Relaxed structures: Fm-3m KCl(110) on R-3m RbPrSe2(10-14)

3 cells of KCl(110) on 2 of RbPrSe2(10-14), with [1-10] along [1-210]; the film is strained by +0.4% and −0.8% in the plane and +0.5% along its normal. The learned potential PET-MAD placed the film on the substrate, for up to three pairs of terminations. DFT then relaxed up to 6 Å on each side of the interface, with the rest of the substrate held and the rest of the film rigid, and the same atoms of each slab alone.

The interface (27 Cl, 27 K, 12 Pr, 12 Rb and 24 Se atoms), relaxed in r2SCAN+rVV10:
102
Lattice="4.3778 0 0 0 18.7958 0 0 0 50.4" pbc="T T F"
Se 0.003 1.775 6.743
Se 0.003 11.173 6.743
Rb 2.195 8.479 6.807
Rb 2.195 17.877 6.807
Pr 2.188 3.685 7.125
Se 0 5.785 7.134
Pr 2.188 13.083 7.125
Se 0 15.183 7.134
Se 2.189 3.831 10.035
Se 2.189 13.229 10.035
Rb 0.001 1.173 10.137
Pr 4.376 5.929 10.128
Rb 0.001 10.571 10.137
Pr 4.376 15.327 10.128
Se 2.185 7.962 10.323
Se 2.185 17.36 10.323
Se 0 5.931 13.182
Se 0 15.329 13.182
Rb 2.189 3.28 13.374
Pr 2.189 7.979 13.374
Rb 2.189 12.678 13.374
Pr 2.189 17.377 13.374
Se 0 0.629 13.567
Se 0 10.027 13.567
Se 2.189 7.97 16.378
Se 2.189 17.368 16.378
Pr 0 0.62 16.57
Rb 0 5.319 16.57
Pr 0 10.018 16.57
Rb 0 14.717 16.57
Se 2.189 2.668 16.763
Se 2.189 12.066 16.763
Se 0.002 0.625 19.505
Pr 2.191 2.687 19.705
Se 0.003 10.058 19.668
Rb 2.193 16.804 19.744
Rb 2.193 7.362 19.922
Pr 2.192 12.09 19.884
Se 0.002 4.73 19.971
Se 0.003 14.155 20.037
Se 2.19 2.519 22.606
Rb 0.004 0.137 22.694
Pr 0.002 4.482 22.936
Se 2.192 12.289 23.019
Pr 0.006 14.432 22.993
Rb 0.012 9.26 23.127
Se 2.192 16.425 23.218
Se 2.189 6.448 23.446
Cl 4.366 3.143 25.652
K 4.346 17.82 25.856
K 4.293 11.918 26.031
Cl 4.373 14.834 25.971
K 4.35 6.15 26.174
Cl 4.359 9.062 26.284
K 2.168 2.755 27.885
Cl 2.16 18.284 27.981
Cl 2.133 12.063 28.241
K 2.171 15.104 28.156
Cl 2.162 5.839 28.308
K 2.165 8.959 28.331
Cl 4.352 2.641 30.274
K 4.351 18.356 30.324
K 4.35 5.779 30.434
K 4.337 12.062 30.413
Cl 4.353 15.23 30.369
Cl 4.35 8.937 30.494
K 2.16 2.67 32.6
Cl 2.16 5.802 32.6
K 2.16 8.935 32.6
Cl 2.16 12.067 32.6
K 2.16 15.2 32.6
Cl 2.16 18.333 32.6
Cl 4.348 2.67 34.818
K 4.348 5.802 34.818
Cl 4.348 8.935 34.818
K 4.348 12.067 34.818
Cl 4.348 15.2 34.818
K 4.348 18.333 34.818
K 2.16 2.67 37.035
Cl 2.16 5.802 37.035
K 2.16 8.935 37.035
Cl 2.16 12.067 37.035
K 2.16 15.2 37.035
Cl 2.16 18.333 37.035
Cl 4.348 2.67 39.252
K 4.348 5.802 39.252
Cl 4.348 8.935 39.252
K 4.348 12.067 39.252
Cl 4.348 15.2 39.252
K 4.348 18.333 39.252
K 2.164 2.672 41.502
Cl 2.158 5.804 41.493
K 2.164 8.937 41.502
Cl 2.158 12.069 41.493
K 2.164 15.203 41.502
Cl 2.158 18.335 41.493
Cl 4.356 2.667 43.642
K 4.344 5.801 43.589
Cl 4.356 8.932 43.642
K 4.344 12.066 43.589
Cl 4.356 15.197 43.642
K 4.344 18.331 43.589

The strained slab of Fm-3m KCl(110) alone (27 Cl and 27 K atoms), relaxed in r2SCAN+rVV10:
54
Lattice="4.3778 0 0 0 18.7958 0 0 0 30.72" pbc="T T F"
Cl 4.356 2.661 6.532
Cl 4.357 8.926 6.537
Cl 4.356 15.199 6.544
K 4.347 5.795 6.602
K 4.343 12.056 6.61
K 4.349 18.318 6.612
K 2.165 2.663 8.665
Cl 2.159 5.798 8.705
K 2.166 8.929 8.683
Cl 2.156 12.063 8.714
K 2.166 15.2 8.679
Cl 2.16 18.333 8.718
Cl 4.352 2.672 10.929
Cl 4.352 8.933 10.931
Cl 4.351 15.202 10.934
K 4.35 5.795 10.95
K 4.348 12.069 10.95
K 4.35 18.34 10.952
K 2.162 2.672 13.146
Cl 2.162 5.805 13.146
K 2.162 8.937 13.146
Cl 2.162 12.07 13.146
K 2.162 15.203 13.146
Cl 2.162 18.335 13.146
Cl 4.35 2.672 15.364
K 4.35 5.805 15.364
Cl 4.35 8.937 15.364
K 4.35 12.07 15.364
Cl 4.35 15.203 15.364
K 4.35 18.335 15.364
K 2.162 2.672 17.581
Cl 2.162 5.805 17.581
K 2.162 8.937 17.581
Cl 2.162 12.07 17.581
K 2.162 15.203 17.581
Cl 2.162 18.335 17.581
Cl 4.35 2.672 19.798
K 4.35 5.805 19.798
Cl 4.35 8.937 19.798
K 4.35 12.07 19.798
Cl 4.35 15.203 19.798
K 4.35 18.335 19.798
K 2.166 2.675 22.049
Cl 2.16 5.807 22.04
K 2.166 8.94 22.049
Cl 2.16 12.072 22.04
K 2.166 15.205 22.049
Cl 2.16 18.337 22.04
K 4.346 5.803 24.135
K 4.346 12.068 24.135
K 4.346 18.334 24.135
Cl 4.358 2.67 24.188
Cl 4.358 8.935 24.188
Cl 4.358 15.2 24.188
